Relaxed surfaces of Zr2S4SeGe (P21/m)

Miller indices refer to the conventional cell with roughly a = 6.7 Å, b = 3.7 Å, c = 17.3 Å, beta = 97.0°. A slab's termination, or an adsorbate's site, needn't be the most stable one. Unless it was free, the lattice is the bulk crystal's, which may come from another functional.

A (100) slab (4 Ge, 16 S, 4 Se and 8 Zr atoms), relaxed in r2SCAN:
32
Lattice="3.7135 0 0 0 17.3061 0 0 0 25.6344" pbc="T T F"
Se 0.928 6.805 7.502
S 2.785 3.569 7.973
S 0.928 0.395 8.292
S 2.785 14.514 8.597
S 0.928 11.274 8.926
Ge 2.785 7.735 8.958
Zr 0.928 4.775 9.278
Zr 2.785 1.593 9.612
Zr 0.928 15.712 9.92
Zr 2.785 12.53 10.218
S 2.785 6.01 10.587
Ge 0.928 9.556 10.572
S 0.928 2.798 10.921
S 2.785 16.907 11.24
S 0.928 13.723 11.538
Se 2.785 10.514 12.011
Se 0.928 7.391 13.624
S 2.785 4.182 14.096
S 0.928 0.998 14.394
S 2.785 15.107 14.713
S 0.928 11.895 15.047
Ge 2.785 8.348 15.063
Zr 0.928 5.375 15.417
Zr 2.785 2.192 15.714
Zr 0.928 16.312 16.023
Zr 2.785 13.13 16.356
S 2.785 6.631 16.708
Ge 0.928 10.169 16.676
S 0.928 3.391 17.037
S 2.785 0.204 17.342
S 0.928 14.336 17.661
Se 2.785 11.099 18.132

A (10-1) slab (4 Ge, 16 S, 4 Se and 8 Zr atoms), relaxed in r2SCAN:
32
Lattice="3.7135 0 0 0 17.7929 0 0 0 26.635" pbc="T T F"
S 0.928 10.929 7.485
S 2.785 14.046 8.307
Ge 0.928 8.711 8.404
Zr 2.785 11.608 9.133
S 0.928 17.132 9.122
S 2.785 2.415 9.922
Zr 0.928 14.692 9.962
Se 2.785 9.105 10.1
Se 0.928 5.592 10.556
S 0.928 12.279 10.793
Zr 2.785 17.785 10.77
Zr 0.928 3.08 11.57
S 2.785 15.365 11.616
Ge 2.785 6.014 12.232
S 0.928 0.673 12.424
S 2.785 3.836 13.202
S 0.928 9.328 13.433
S 2.785 12.491 14.211
Ge 0.928 7.151 14.403
S 0.928 15.593 15.019
Zr 2.785 10.084 15.065
S 2.785 0.885 15.842
Zr 0.928 13.172 15.865
Se 2.785 7.573 16.079
Se 0.928 4.059 16.535
S 0.928 10.749 16.713
Zr 2.785 16.266 16.673
Zr 0.928 1.556 17.502
S 2.785 13.826 17.513
Ge 2.785 4.453 18.231
S 0.928 16.912 18.328
S 2.785 2.236 19.15

A (101) slab (4 Ge, 16 S, 4 Se and 8 Zr atoms), relaxed in r2SCAN:
32
Lattice="3.7135 0 0 0 18.9218 0 0 0 29.2595" pbc="T T F"
Se 0.928 5.686 7.58
Ge 2.785 7.028 8.689
S 2.785 2.732 9.029
Zr 0.928 4.3 9.884
S 0.928 18.743 10.363
S 2.785 5.852 10.767
Zr 2.785 1.392 11.211
S 2.785 15.845 11.714
S 0.928 2.945 12.07
Zr 0.928 17.414 12.56
Se 0.928 8.33 13.03
S 0.928 12.93 13.046
S 2.785 0.052 13.411
Zr 2.785 14.515 13.909
Ge 2.785 9.663 14.134
S 2.785 5.394 14.505
S 0.928 16.073 14.754
Ge 0.928 11.805 15.125
Zr 0.928 6.953 15.351
S 0.928 2.494 15.849
S 2.785 8.538 16.213
Se 2.785 13.138 16.229
Zr 2.785 4.053 16.7
S 2.785 18.522 17.189
S 0.928 5.623 17.545
Zr 0.928 1.154 18.049
S 0.928 15.616 18.492
S 2.785 2.724 18.896
Zr 2.785 17.167 19.376
S 0.928 18.736 20.23
Ge 0.928 14.44 20.57
Se 2.785 15.782 21.68

A (10-2) slab (6 Ge, 24 S, 6 Se and 12 Zr atoms), relaxed in r2SCAN:
48
Lattice="3.7135 0 0 0 20.2312 0 0 0 34.0569" pbc="T T F"
S 0.928 9.535 7.512
Ge 0.928 7.158 7.67
S 2.785 12.218 9.234
Zr 2.785 9.641 9.3
Se 2.785 6.957 9.403
S 0.928 14.927 10.911
Zr 0.928 12.351 11.005
S 0.928 9.792 11.077
S 2.785 17.644 12.563
S 0.928 6.317 12.724
Zr 2.785 15.078 12.68
S 2.785 12.514 12.782
Ge 0.928 3.926 12.935
Se 0.928 0.278 14.084
Zr 0.928 17.811 14.333
S 2.785 9.047 14.417
Zr 2.785 6.482 14.502
S 0.928 15.259 14.458
Se 2.785 3.794 14.67
Ge 2.785 0.201 15.81
S 0.928 11.762 16.092
S 2.785 18.067 16.112
Zr 0.928 9.191 16.192
S 0.928 6.632 16.282
S 2.785 14.475 17.775
S 0.928 3.04 17.945
Zr 2.785 11.916 17.865
S 2.785 9.345 17.965
Ge 0.928 0.675 18.246
Se 0.928 17.314 19.387
S 2.785 5.848 19.599
S 0.928 12.061 19.64
Zr 0.928 14.625 19.555
Zr 2.785 3.296 19.724
Se 2.785 0.598 19.973
Ge 2.785 17.181 21.122
S 0.928 8.593 21.275
S 2.785 14.79 21.333
Zr 0.928 6.03 21.376
S 0.928 3.463 21.494
S 2.785 11.316 22.98
S 2.785 6.18 23.146
Zr 2.785 8.756 23.052
Se 0.928 14.15 24.654
S 0.928 8.889 24.823
Zr 0.928 11.466 24.757
Ge 2.785 13.949 26.387
S 2.785 11.572 26.545
